Relaxed structures from a DFT study of interstitial H in amorphous In-Ga-Sn-Zn oxide (In:Ga:Sn:Zn = 2:1:1:2)

They can include metastable forms and reference structures, such as a clean host or a free molecule. Learned potentials proposed many of the starting structures, and made any amorphous part.

A periodic cell (Ga10HIn20O85Sn10Zn20, charge +1), relaxed in r2SCAN:
146
Lattice="12.0688 0 0 0 12.0688 0 0 0 12.0688" pbc="T T T"
O 4.73 1.634 0.215
Zn 7.577 5.593 0.207
In 0.987 11.928 0.249
O 2.187 4.22 0.671
O 5.445 11.025 0.653
O 9.561 1.95 0.794
Ga 0.61 8.089 0.802
O 7.323 8.752 0.808
O 0.419 1.869 0.853
O 5.114 3.979 0.94
O 10.841 11.671 0.903
O 0.97 9.885 0.987
O 8.926 4.564 1.283
O 4.11 6.526 1.333
O 2.924 11.67 1.387
Zn 5.758 7.772 1.506
O 9.777 8.932 1.713
Sn 3.023 9.614 1.838
O 11.891 6.777 1.853
Zn 1.614 2.92 1.976
In 10.819 5.007 2.051
O 6.718 6.072 2.135
Sn 10.902 1.246 2.159
In 5.191 2.037 2.203
In 1.965 5.889 2.19
Ga 5.029 5.156 2.401
O 1.974 7.981 2.385
Zn 11.551 10.492 2.373
Ga 8.122 9.251 2.455
O 7.24 1.8 2.639
Zn 8.53 3.189 2.576
Zn 5.579 10.923 2.612
O 4.872 9.065 2.712
O 0.427 0.144 2.835
O 7.509 10.916 2.827
O 3.013 2.244 3.047
O 0.639 4.352 2.974
O 10.572 3.033 3.134
Zn 10.76 7.873 3.055
In 2.4 0.248 3.542
O 4.734 0.323 3.523
O 5.383 3.668 3.543
Ga 7.955 0.435 3.624
O 3.398 5.171 3.605
O 9.831 6.286 3.604
O 9.784 0.442 3.718
O 2.538 10.248 3.714
O 7.585 8.254 3.896
Sn 7.78 6.197 3.967
O 11.58 9.369 3.955
O 8.134 4.15 4.316
Ga 3.64 3.372 4.423
Ga 11.973 3.549 4.494
In 1.521 8.641 4.548
O 0.919 6.625 4.645
O 5.889 6.366 4.741
In 5.38 8.466 4.813
Zn 6.597 2.894 4.931
O 0.267 1.875 5.092
O 7.034 0.677 5.232
Zn 11.188 6.364 5.305
Ga 5.049 0.36 5.411
O 3.422 7.81 5.354
Zn 10.572 1.06 5.461
O 2.055 3.683 5.532
O 5.523 10.457 5.5
O 2.692 0.417 5.645
O 4.723 2.362 5.615
In 2.598 5.816 5.576
O 10.947 4.507 5.715
Zn 10.795 9.973 5.673
O 8.36 6.186 6.024
Zn 7.364 10.808 5.961
Sn 8.975 4.151 6.283
O 8.944 9.837 6.293
O 9.267 2.159 6.413
O 10.95 7.953 6.375
O 11.37 11.65 6.412
Zn 8.91 7.924 6.644
Sn 1.602 1.886 6.665
O 6.859 3.857 6.687
O 1.486 9.243 6.668
In 6.071 5.829 6.8
Zn 2.406 10.952 6.846
O 4.022 5.209 7.114
O 5.578 7.897 7.193
O 4.913 0.515 7.3
In 3.467 8.041 7.485
O 1.765 6.657 7.624
Zn 8.352 1.118 7.786
In 5.134 2.632 7.768
O 11.995 2.017 7.898
Sn 0.205 8.152 7.923
O 7.367 11.33 7.931
O 1.64 0.148 8.12
O 2.91 2.665 8.065
O 3.747 10.126 8.162
O 9.42 4.526 8.281
Sn 11.662 12.049 8.368
O 8.315 8.155 8.531
O 11.139 9.898 8.509
In 2.511 4.78 8.59
Sn 5.478 11.162 8.555
O 7.064 2.171 8.721
Zn 11.007 3.462 8.701
In 8.995 10.137 8.669
O 6.885 5.806 8.786
O 9.703 0.164 8.922
O 11.07 6.917 8.994
Zn 7.628 4.04 9.125
Zn 9.128 6.478 9.235
In 6.289 7.77 9.258
Zn 2.853 1.017 9.461
O 0.601 4.5 9.536
O 3.969 7.77 9.603
O 1.177 8.768 9.624
O 6.078 9.751 9.906
O 4.883 0.292 10.049
O 5.019 3.183 9.954
In 2.967 9.629 10.129
Zn 11.666 9.729 10.442
O 10.61 2.527 10.48
O 3.377 5.173 10.46
O 11.844 11.728 10.474
H 5.808 5.774 10.625
In 11.971 6.24 10.694
In 6.475 1.884 10.759
O 2.339 2.23 10.881
O 9.074 9.92 10.897
O 2.589 11.52 10.883
O 7.823 3.744 11.076
O 7.772 0.357 11.225
In 9.87 0.47 11.175
In 0.525 3.185 11.24
O 5.833 6.563 11.205
O 8.822 6.748 11.229
Sn 3.649 6.889 11.447
Sn 3.79 3.487 11.565
O 11.262 8.197 11.584
In 7.096 10.495 11.615
Ga 9.544 3.502 11.791
O 1.607 6.873 11.835
Ga 4.131 11.988 11.899
O 11.198 4.673 11.976
Ga 9.371 8.363 11.951
O 3.593 8.89 12.052

A periodic cell (Ga10HIn20O85Sn10Zn20, charge +1), relaxed in HSE06:
146
Lattice="12.0688 0 0 0 12.0688 0 0 0 12.0688" pbc="T T T"
O 4.736 1.629 0.221
Zn 7.58 5.594 0.202
In 0.988 11.923 0.248
O 5.448 11.026 0.635
O 2.191 4.225 0.682
O 9.566 1.926 0.777
Ga 0.621 8.087 0.792
O 7.296 8.765 0.796
O 0.427 1.865 0.851
O 5.101 3.966 0.94
O 10.874 11.671 0.911
O 0.973 9.883 0.998
O 8.929 4.552 1.261
O 4.109 6.521 1.317
O 2.924 11.654 1.394
Zn 5.747 7.771 1.503
O 9.754 8.914 1.694
O 11.9 6.777 1.844
Sn 3.011 9.607 1.837
Zn 1.615 2.926 1.989
In 10.809 5.03 2.018
Sn 10.908 1.245 2.141
In 5.187 2.035 2.205
In 1.957 5.884 2.206
O 6.705 6.065 2.153
Ga 5.012 5.152 2.386
O 1.977 7.971 2.376
Ga 8.108 9.25 2.429
Zn 11.622 10.524 2.419
Zn 8.524 3.204 2.582
Zn 5.586 10.916 2.591
O 7.226 1.821 2.688
O 4.852 9.068 2.708
O 7.52 10.923 2.796
O 0.439 0.189 2.859
O 3.021 2.229 3.048
O 0.613 4.358 2.975
Zn 10.754 7.887 3.026
O 10.553 3.041 3.085
O 4.749 0.316 3.53
O 5.358 3.67 3.534
In 2.417 0.241 3.557
Ga 7.968 0.427 3.61
O 3.392 5.17 3.599
O 9.823 6.296 3.581
O 9.793 0.469 3.699
O 2.509 10.241 3.7
O 7.574 8.255 3.868
Sn 7.78 6.215 3.975
O 11.587 9.357 3.964
O 8.13 4.178 4.317
Ga 3.646 3.347 4.431
Ga 11.874 3.555 4.451
In 1.528 8.634 4.559
O 0.937 6.625 4.655
O 5.906 6.386 4.77
In 5.363 8.457 4.798
Zn 6.592 2.959 4.92
O 0.234 1.938 5.111
O 7.09 0.605 5.239
Zn 11.196 6.372 5.295
Ga 5.147 0.338 5.394
O 3.422 7.809 5.369
Zn 10.562 1.073 5.468
O 5.545 10.423 5.477
O 4.775 2.336 5.608
O 2.128 3.672 5.558
In 2.609 5.808 5.572
O 2.608 0.439 5.653
O 10.908 4.522 5.694
Zn 10.816 9.963 5.701
O 8.373 6.192 6.017
Zn 7.38 10.76 5.972
Sn 8.959 4.17 6.293
O 8.964 9.815 6.32
O 9.251 2.184 6.415
O 10.973 7.943 6.394
O 11.349 11.663 6.425
Sn 1.584 1.909 6.659
O 6.864 3.884 6.692
Zn 8.938 7.908 6.676
O 1.478 9.248 6.663
In 6.058 5.838 6.818
Zn 2.395 10.967 6.866
O 4.008 5.247 7.124
O 5.567 7.893 7.221
O 4.917 0.471 7.271
In 3.47 8.032 7.497
O 1.769 6.669 7.64
Zn 8.345 1.113 7.78
In 5.118 2.579 7.765
O 11.997 2.017 7.897
Sn 0.223 8.154 7.93
O 7.36 11.306 7.943
O 1.62 0.15 8.143
O 2.911 2.664 8.059
O 3.748 10.118 8.174
O 9.416 4.529 8.283
Sn 11.657 12.054 8.37
O 11.139 9.902 8.505
In 2.526 4.784 8.598
O 8.319 8.154 8.553
Sn 5.474 11.149 8.557
O 7.036 2.162 8.702
Zn 11.011 3.464 8.71
In 9.002 10.135 8.668
O 6.863 5.81 8.793
O 9.704 0.162 8.922
O 11.095 6.923 9.007
Zn 7.609 4.04 9.114
Zn 9.146 6.486 9.256
In 6.29 7.773 9.26
Zn 2.827 1.022 9.471
O 0.623 4.498 9.546
O 3.959 7.773 9.618
O 1.186 8.797 9.61
O 6.075 9.745 9.903
O 4.879 0.283 10.037
O 5.008 3.157 9.959
In 2.97 9.629 10.136
Zn 11.671 9.73 10.43
O 10.626 2.526 10.488
O 3.388 5.169 10.468
O 11.835 11.734 10.475
H 5.803 5.79 10.611
In 6.471 1.869 10.742
In 11.988 6.233 10.692
O 2.339 2.245 10.892
O 9.068 9.919 10.893
O 2.591 11.516 10.898
O 7.826 3.718 11.06
O 7.774 0.354 11.216
In 9.874 0.461 11.175
O 5.826 6.568 11.199
O 8.828 6.754 11.241
In 0.528 3.189 11.251
Sn 3.645 6.889 11.444
Sn 3.792 3.486 11.566
O 11.274 8.199 11.58
In 7.091 10.494 11.6
Ga 9.54 3.482 11.783
O 1.608 6.88 11.809
Ga 9.387 8.369 11.941
Ga 4.129 11.99 11.905
O 11.199 4.675 11.963
O 3.572 8.885 12.057

A periodic cell (Ga10HIn20O85Sn10Zn20, charge +1), relaxed in r2SCAN:
146
Lattice="12.0688 0 0 0 12.0688 0 0 0 12.0688" pbc="T T T"
O 3.545 8.902 0.018
O 4.713 1.733 0.348
In 0.991 11.925 0.286
O 5.546 4.254 0.471
O 5.502 11.136 0.7
O 9.494 1.966 0.837
O 2.384 4.162 0.777
Ga 0.646 8.073 0.798
O 7.541 8.918 0.84
O 0.426 1.878 0.883
O 10.827 11.704 0.866
O 0.961 9.882 0.993
O 8.879 4.589 1.199
Zn 5.912 7.847 1.232
O 3.993 6.399 1.397
O 2.941 11.682 1.439
O 11.939 6.75 1.842
O 9.913 9.011 1.801
Sn 3.03 9.613 1.853
Zn 1.646 2.896 2.014
In 10.771 5.048 2.011
Sn 10.882 1.238 2.147
Ga 5.222 5.159 2.057
O 6.764 6.217 2.14
In 2.021 5.872 2.22
In 5.141 1.856 2.35
Zn 11.477 10.458 2.325
O 1.975 7.996 2.425
Zn 8.484 3.195 2.465
Ga 8.254 9.357 2.536
O 4.929 9.005 2.591
Zn 5.642 10.854 2.638
O 0.41 0.106 2.808
O 7.56 11.004 2.855
O 7.179 1.896 3.007
O 0.625 4.346 2.959
O 10.524 3.037 3.095
Zn 10.914 7.87 3.093
O 2.991 2.193 3.156
O 5.234 3.751 3.252
In 2.339 0.215 3.616
O 4.755 0.216 3.609
O 9.848 6.339 3.564
O 9.83 0.421 3.735
Ga 8.003 0.446 3.81
O 3.242 5.197 3.839
O 2.632 10.231 3.763
Sn 7.812 6.295 3.933
O 7.625 8.341 3.923
O 11.622 9.426 3.996
O 8.152 4.258 4.217
Ga 3.599 3.447 4.434
Ga 11.852 3.533 4.401
O 0.729 6.747 4.636
In 1.522 8.69 4.581
Zn 6.535 3.199 4.74
In 5.292 8.399 4.672
O 5.966 6.394 4.83
O 0.334 1.93 5.043
Zn 11.028 6.402 5.335
O 7.108 0.439 5.419
O 3.397 7.753 5.397
Ga 5.162 0.296 5.452
Zn 10.672 1.033 5.455
O 4.848 2.433 5.501
O 5.46 10.322 5.506
In 2.311 5.849 5.571
O 2.648 0.405 5.695
O 10.955 4.515 5.669
Zn 10.779 10.002 5.665
O 2.201 3.707 5.786
O 8.484 6.232 6.003
Zn 7.289 10.566 6.004
Sn 9.013 4.107 6.207
O 9.279 2.113 6.267
O 8.975 9.851 6.35
O 10.949 7.997 6.422
O 11.477 11.634 6.404
O 6.969 3.925 6.599
Sn 1.598 1.878 6.687
Zn 8.936 7.951 6.743
O 1.54 9.178 6.764
In 6.354 5.944 6.863
Zn 2.417 10.954 6.918
O 4.888 0.509 7.298
O 5.587 7.829 7.382
In 3.504 8.051 7.52
Zn 8.268 1.047 7.571
O 1.966 6.448 7.594
In 5.149 2.646 7.708
O 4.545 4.867 7.779
O 11.978 2.006 7.863
O 7.319 11.287 7.949
Sn 0.142 8.232 7.979
O 2.914 2.583 8.105
O 1.625 0.131 8.182
O 9.483 4.461 8.19
O 3.742 10.148 8.226
Sn 11.655 12.048 8.378
O 11.116 9.926 8.542
O 7.068 2.151 8.604
In 2.466 4.633 8.643
O 8.287 8.206 8.588
Sn 5.458 11.182 8.625
Zn 11.013 3.432 8.719
H 4.909 4.996 8.68
In 8.965 10.178 8.71
O 9.685 0.199 8.857
O 7.078 5.826 8.889
Zn 7.736 3.979 9.01
O 11.07 6.895 8.99
Zn 9.093 6.523 9.301
Zn 2.849 1.026 9.501
In 6.272 7.739 9.475
O 0.569 4.476 9.564
O 3.901 7.789 9.63
O 1.125 8.751 9.674
O 5.03 3.118 9.919
O 6.076 9.792 9.982
O 4.902 0.337 10.117
In 2.92 9.628 10.18
O 10.657 2.498 10.519
O 3.397 5.174 10.454
Zn 11.573 9.748 10.511
O 11.847 11.737 10.479
In 6.533 1.927 10.687
In 11.988 6.253 10.704
O 2.386 2.287 10.893
O 7.914 3.685 10.948
O 9.157 9.975 10.911
O 2.607 11.547 10.933
In 9.884 0.488 11.14
O 7.798 0.41 11.201
In 0.56 3.174 11.272
O 8.759 6.776 11.261
Sn 3.713 6.883 11.473
O 5.795 7 11.469
Sn 3.901 3.526 11.554
O 11.239 8.173 11.621
In 7.134 10.572 11.629
Ga 9.567 3.508 11.789
O 1.634 6.854 11.832
Ga 4.146 12.054 11.949
O 11.235 4.665 11.98
Zn 7.332 5.465 11.99
Ga 9.336 8.384 12.007

A periodic cell (Ga10HIn20O85Sn10Zn20, charge +1), relaxed in HSE06:
146
Lattice="12.0688 0 0 0 12.0688 0 0 0 12.0688" pbc="T T T"
O 3.513 8.907 0.026
In 0.986 11.909 0.309
O 4.685 1.74 0.378
O 5.588 4.268 0.447
O 5.508 11.146 0.684
O 9.517 1.952 0.811
Ga 0.651 8.056 0.791
O 7.531 8.932 0.829
O 0.442 1.876 0.863
O 2.506 4.175 0.858
O 10.842 11.708 0.866
O 0.953 9.866 1.007
O 8.902 4.578 1.18
Zn 5.914 7.838 1.235
O 4.022 6.419 1.396
O 2.942 11.653 1.451
O 11.948 6.744 1.842
O 9.903 9.018 1.792
Sn 3.014 9.6 1.863
Zn 1.662 2.896 1.994
In 10.782 5.053 1.991
Ga 5.241 5.153 2.03
Sn 10.893 1.243 2.131
In 2.059 5.865 2.246
O 6.768 6.219 2.163
Zn 11.486 10.464 2.341
In 5.128 1.852 2.369
O 1.979 7.977 2.427
Zn 8.492 3.211 2.474
Ga 8.247 9.362 2.52
O 4.912 9.015 2.593
Zn 5.643 10.855 2.619
O 0.419 0.123 2.793
O 7.561 11.008 2.844
O 0.632 4.349 2.944
O 7.174 1.904 2.992
O 10.537 3.043 3.058
Zn 10.905 7.871 3.069
O 2.98 2.171 3.172
O 5.213 3.752 3.23
In 2.335 0.202 3.629
O 4.757 0.21 3.617
O 9.847 6.341 3.552
O 9.831 0.443 3.707
Ga 8.005 0.456 3.779
O 2.597 10.217 3.76
O 3.241 5.194 3.877
Sn 7.818 6.316 3.943
O 7.636 8.348 3.905
O 11.622 9.412 4.003
O 8.147 4.28 4.205
Ga 3.583 3.432 4.439
Ga 11.848 3.539 4.378
In 1.517 8.673 4.596
Zn 6.52 3.241 4.729
O 0.741 6.742 4.67
In 5.264 8.396 4.656
O 5.988 6.431 4.859
O 0.309 1.948 5.046
Zn 11.027 6.406 5.336
Ga 5.21 0.267 5.44
O 7.131 0.416 5.395
Zn 10.663 1.038 5.448
O 3.392 7.767 5.417
O 4.856 2.437 5.495
O 5.474 10.299 5.494
O 10.939 4.514 5.637
In 2.315 5.837 5.593
O 2.575 0.395 5.706
Zn 10.776 10.001 5.671
O 2.197 3.684 5.783
O 8.496 6.24 5.993
Zn 7.298 10.554 6
Sn 9.013 4.113 6.185
O 9.266 2.124 6.251
O 10.952 7.997 6.441
O 8.978 9.848 6.365
O 11.448 11.64 6.422
O 6.99 3.95 6.581
Sn 1.578 1.882 6.678
Zn 8.941 7.952 6.758
O 1.524 9.154 6.791
In 6.364 5.944 6.878
Zn 2.392 10.953 6.95
O 4.888 0.486 7.272
O 5.562 7.791 7.433
In 3.494 8.037 7.542
Zn 8.261 1.057 7.56
O 2.057 6.382 7.603
In 5.124 2.618 7.693
O 4.595 4.808 7.809
O 11.98 2.003 7.858
O 7.299 11.29 7.946
Sn 0.1 8.285 8.005
O 2.903 2.571 8.095
O 1.597 0.126 8.211
O 9.488 4.452 8.155
O 3.737 10.146 8.242
Sn 11.637 12.06 8.384
O 7.04 2.16 8.574
O 8.282 8.224 8.597
O 11.085 9.947 8.558
Sn 5.446 11.181 8.625
Zn 11.025 3.45 8.692
In 2.505 4.608 8.68
H 4.963 4.919 8.705
In 8.941 10.194 8.711
O 9.674 0.204 8.859
O 7.102 5.838 8.894
Zn 7.748 3.982 8.983
O 11.086 6.904 9.002
Zn 9.089 6.554 9.322
Zn 2.821 1.041 9.518
In 6.265 7.742 9.481
O 0.585 4.476 9.56
O 3.864 7.814 9.653
O 1.104 8.794 9.675
O 5.022 3.091 9.936
O 6.093 9.799 9.965
O 4.897 0.329 10.114
In 2.898 9.642 10.192
O 10.65 2.499 10.497
O 3.421 5.177 10.477
Zn 11.541 9.764 10.532
O 11.83 11.755 10.484
In 6.545 1.92 10.653
In 12.004 6.24 10.7
O 2.383 2.349 10.884
O 7.929 3.664 10.92
O 9.154 9.977 10.911
O 2.599 11.562 10.955
In 9.882 0.491 11.143
O 7.797 0.41 11.191
In 0.522 3.134 11.228
O 8.755 6.785 11.276
Sn 3.711 6.895 11.478
O 5.78 7.019 11.455
Sn 3.924 3.534 11.571
O 11.239 8.162 11.624
In 7.128 10.576 11.616
Ga 9.569 3.498 11.781
O 1.636 6.851 11.814
O 11.255 4.651 11.967
Zn 7.339 5.448 11.963
Ga 9.335 8.39 12.011
Ga 4.143 12.061 11.961

A periodic cell (Ga10HIn20O85Sn10Zn20, charge -1), relaxed in r2SCAN:
146
Lattice="12.0688 0 0 0 12.0688 0 0 0 12.0688" pbc="T T T"
O 3.557 8.903 0.081
In 0.987 11.905 0.379
O 5.423 4.296 0.475
O 4.044 1.862 0.624
H 8.617 1.399 0.688
O 2.206 4.221 0.718
O 5.544 11.335 0.701
O 7.515 8.97 0.842
O 0.386 1.876 0.899
Ga 0.621 8.044 0.851
O 10.794 11.766 0.924
O 9.369 1.975 0.955
O 0.92 9.849 1.033
O 8.9 4.58 1.303
Zn 5.894 7.896 1.264
O 3.909 6.402 1.448
In 6.018 2.25 1.455
O 2.941 11.571 1.509
O 9.874 9.065 1.832
O 11.897 6.76 1.92
Sn 3.028 9.568 1.929
Zn 1.696 2.88 1.97
In 10.81 5.004 2.128
Ga 5.15 5.197 2.127
O 6.719 6.236 2.175
Sn 10.971 1.208 2.3
In 1.987 5.853 2.389
Zn 11.488 10.429 2.378
O 1.954 7.967 2.469
Ga 8.198 9.408 2.544
O 4.967 9.094 2.61
Zn 5.57 11.084 2.626
Zn 8.638 3.271 2.717
O 0.492 0.031 2.794
O 7.523 11.057 2.856
O 5.386 3.594 3.047
O 0.619 4.346 3.023
O 10.573 2.992 3.122
Zn 10.804 7.882 3.114
O 7.359 1.918 3.206
O 2.573 2.23 3.456
In 2.471 0.174 3.648
O 9.817 6.342 3.632
O 4.688 0.28 3.719
O 9.888 0.309 3.821
O 3.403 5.035 3.831
O 2.631 10.16 3.845
Ga 8.059 0.389 3.917
O 7.613 8.385 3.942
Sn 7.775 6.337 4.005
O 11.634 9.353 4.039
Ga 3.879 3.248 4.128
O 8.089 4.313 4.323
Ga 0.155 3.645 4.694
O 0.978 6.575 4.705
In 5.294 8.476 4.695
In 1.539 8.596 4.651
Zn 6.589 3.046 4.761
O 5.924 6.453 4.847
O 0.243 1.862 5.088
Zn 11.221 6.37 5.336
O 3.446 7.747 5.446
Ga 5.16 0.287 5.494
O 7.14 0.387 5.509
O 4.851 2.458 5.506
Zn 10.608 1.094 5.555
O 10.882 4.53 5.65
O 5.451 10.325 5.646
In 2.669 5.724 5.702
Zn 10.803 9.959 5.711
O 2.64 0.409 5.758
O 1.617 3.865 5.957
O 8.383 6.24 6.077
Zn 7.288 10.523 6.112
O 9.192 2.17 6.313
Sn 8.972 4.184 6.267
O 11.01 7.938 6.431
O 8.985 9.794 6.403
O 11.422 11.623 6.417
Sn 1.546 1.88 6.697
O 6.877 3.929 6.683
Zn 8.986 7.886 6.81
O 1.551 9.225 6.767
In 6.119 5.915 6.915
Zn 2.433 10.964 6.932
O 4.117 5.036 7.218
O 4.941 0.584 7.344
O 5.566 7.881 7.436
Zn 8.225 1.052 7.604
In 3.489 8.095 7.58
In 5.099 2.77 7.712
O 1.817 6.646 7.707
O 11.933 1.961 7.924
O 2.91 2.611 8.038
Sn 0.242 8.133 7.994
O 7.332 11.29 8.039
O 1.628 0.123 8.215
O 9.465 4.486 8.252
O 3.743 10.203 8.292
Sn 11.684 11.981 8.373
O 11.153 9.876 8.539
In 2.448 4.694 8.608
O 8.276 8.204 8.638
O 7.078 2.17 8.681
In 9.004 10.144 8.718
Sn 5.45 11.249 8.686
Zn 11 3.422 8.75
O 9.714 0.165 8.852
O 7.012 5.859 8.893
Zn 7.662 4.035 9.015
O 11.028 6.95 9.048
Zn 9.056 6.511 9.341
Zn 2.845 1.051 9.493
In 6.24 7.762 9.508
O 0.52 4.506 9.558
O 3.914 7.841 9.693
O 1.173 8.797 9.696
O 4.979 3.144 9.907
O 6.053 9.832 10.041
O 4.898 0.401 10.198
In 2.949 9.686 10.258
O 3.333 5.221 10.446
Zn 11.632 9.681 10.502
O 11.9 11.673 10.499
O 10.588 2.499 10.619
In 6.564 1.98 10.721
O 2.263 2.406 10.706
In 11.972 6.257 10.722
O 9.168 9.998 10.925
O 7.92 3.867 10.966
O 2.591 11.611 10.999
In 10.001 0.391 11.054
O 7.954 0.463 11.336
In 0.507 3.227 11.315
O 8.722 6.817 11.302
Sn 3.765 3.542 11.513
Sn 3.673 6.89 11.509
O 5.768 7.011 11.53
In 7.14 10.643 11.642
O 11.216 8.166 11.666
Ga 9.527 3.608 11.821
O 1.598 6.899 11.825
O 11.182 4.701 12.024
Zn 7.283 5.553 12.013
Ga 9.325 8.42 12.024
Ga 4.077 0.111 12.063

A periodic cell (Ga10HIn20O85Sn10Zn20, charge -1), relaxed in HSE06:
146
Lattice="12.0688 0 0 0 12.0688 0 0 0 12.0688" pbc="T T T"
Ga 4.066 0.115 0.004
O 3.53 8.899 0.09
O 5.453 4.327 0.41
In 0.975 11.88 0.392
O 4.062 1.873 0.604
O 2.238 4.212 0.73
O 5.539 11.329 0.673
H 8.534 1.545 0.806
O 9.437 1.905 0.809
O 7.5 8.972 0.835
O 0.398 1.86 0.887
Ga 0.625 8.027 0.858
O 10.819 11.745 0.953
O 0.925 9.83 1.065
O 8.948 4.527 1.311
Zn 5.901 7.881 1.276
In 6.06 2.271 1.393
O 3.922 6.381 1.432
O 2.947 11.558 1.524
O 9.856 9.046 1.828
O 11.91 6.753 1.936
Sn 3.012 9.56 1.936
Zn 1.705 2.865 1.969
In 10.829 5.003 2.118
Ga 5.196 5.191 2.067
O 6.709 6.258 2.234
Sn 10.994 1.196 2.297
In 2.017 5.834 2.399
Zn 11.51 10.428 2.415
O 1.975 7.939 2.475
Ga 8.187 9.406 2.53
O 4.947 9.094 2.615
Zn 5.565 11.085 2.595
O 0.508 0.043 2.808
Zn 8.666 3.304 2.771
O 7.525 11.062 2.822
O 5.371 3.587 2.983
O 0.626 4.348 3.027
O 10.587 2.972 3.076
Zn 10.789 7.875 3.103
O 7.387 1.932 3.183
O 2.593 2.216 3.453
O 9.803 6.335 3.625
In 2.476 0.167 3.675
O 4.677 0.234 3.75
O 9.893 0.322 3.806
O 2.598 10.148 3.839
Ga 8.068 0.389 3.877
O 3.388 5.025 3.866
O 7.617 8.396 3.937
Sn 7.777 6.36 4.034
Ga 3.895 3.248 4.107
O 11.63 9.333 4.055
O 8.063 4.329 4.347
Zn 6.592 3.047 4.746
Ga 0.174 3.668 4.707
O 0.98 6.576 4.736
In 5.272 8.465 4.68
In 1.538 8.583 4.663
O 5.948 6.488 4.903
O 0.232 1.892 5.096
Zn 11.218 6.371 5.354
Ga 5.223 0.207 5.486
O 7.163 0.347 5.468
O 4.875 2.498 5.494
O 3.442 7.75 5.465
Zn 10.605 1.107 5.556
O 10.861 4.529 5.619
O 5.482 10.282 5.65
In 2.664 5.725 5.719
Zn 10.829 9.961 5.744
O 2.563 0.411 5.777
O 1.596 3.88 5.992
O 8.411 6.246 6.079
Zn 7.32 10.504 6.115
O 9.169 2.182 6.305
Sn 8.968 4.193 6.269
O 9.009 9.787 6.422
O 11.411 11.642 6.443
O 11.03 7.933 6.461
Sn 1.524 1.891 6.704
O 6.887 3.962 6.726
Zn 9.008 7.888 6.832
O 1.542 9.223 6.777
In 6.101 5.916 6.948
Zn 2.4 10.975 6.968
O 4.097 5.053 7.228
O 4.947 0.556 7.303
O 5.534 7.86 7.476
Zn 8.253 1.055 7.641
In 3.472 8.099 7.595
In 5.088 2.738 7.696
O 1.816 6.663 7.735
O 11.932 1.96 7.922
O 2.91 2.611 8.021
Sn 0.247 8.145 8.017
O 7.322 11.28 8.031
O 9.472 4.484 8.233
O 1.606 0.121 8.261
O 3.741 10.206 8.307
Sn 11.671 11.989 8.397
O 11.143 9.887 8.544
In 2.462 4.696 8.619
O 8.267 8.22 8.644
O 7.047 2.159 8.66
In 8.998 10.158 8.736
Sn 5.447 11.25 8.68
Zn 11.02 3.442 8.751
O 9.715 0.171 8.86
O 7.004 5.874 8.933
Zn 7.66 4.027 8.967
O 11.04 6.959 9.067
Zn 9.055 6.54 9.355
Zn 2.844 1.056 9.504
In 6.225 7.787 9.499
O 0.546 4.518 9.563
O 3.883 7.859 9.71
O 1.152 8.832 9.709
O 4.978 3.131 9.896
O 6.049 9.838 10.027
O 4.853 0.394 10.163
In 2.93 9.695 10.268
O 3.348 5.227 10.452
Zn 11.578 9.687 10.514
O 11.853 11.689 10.523
O 10.619 2.535 10.6
In 6.566 1.958 10.7
O 2.269 2.436 10.693
In 11.987 6.258 10.721
O 7.949 3.863 10.92
O 9.173 9.952 10.927
O 2.573 11.604 11.031
In 9.981 0.45 11.096
O 7.927 0.387 11.155
In 0.517 3.229 11.315
O 8.716 6.802 11.309
Sn 3.776 3.543 11.5
Sn 3.66 6.899 11.509
O 5.748 7.034 11.513
In 7.138 10.625 11.627
O 11.219 8.147 11.683
Ga 9.542 3.632 11.805
Zn 7.188 5.54 11.791
O 1.599 6.897 11.818
O 11.209 4.712 12.015
Ga 9.324 8.398 12.034
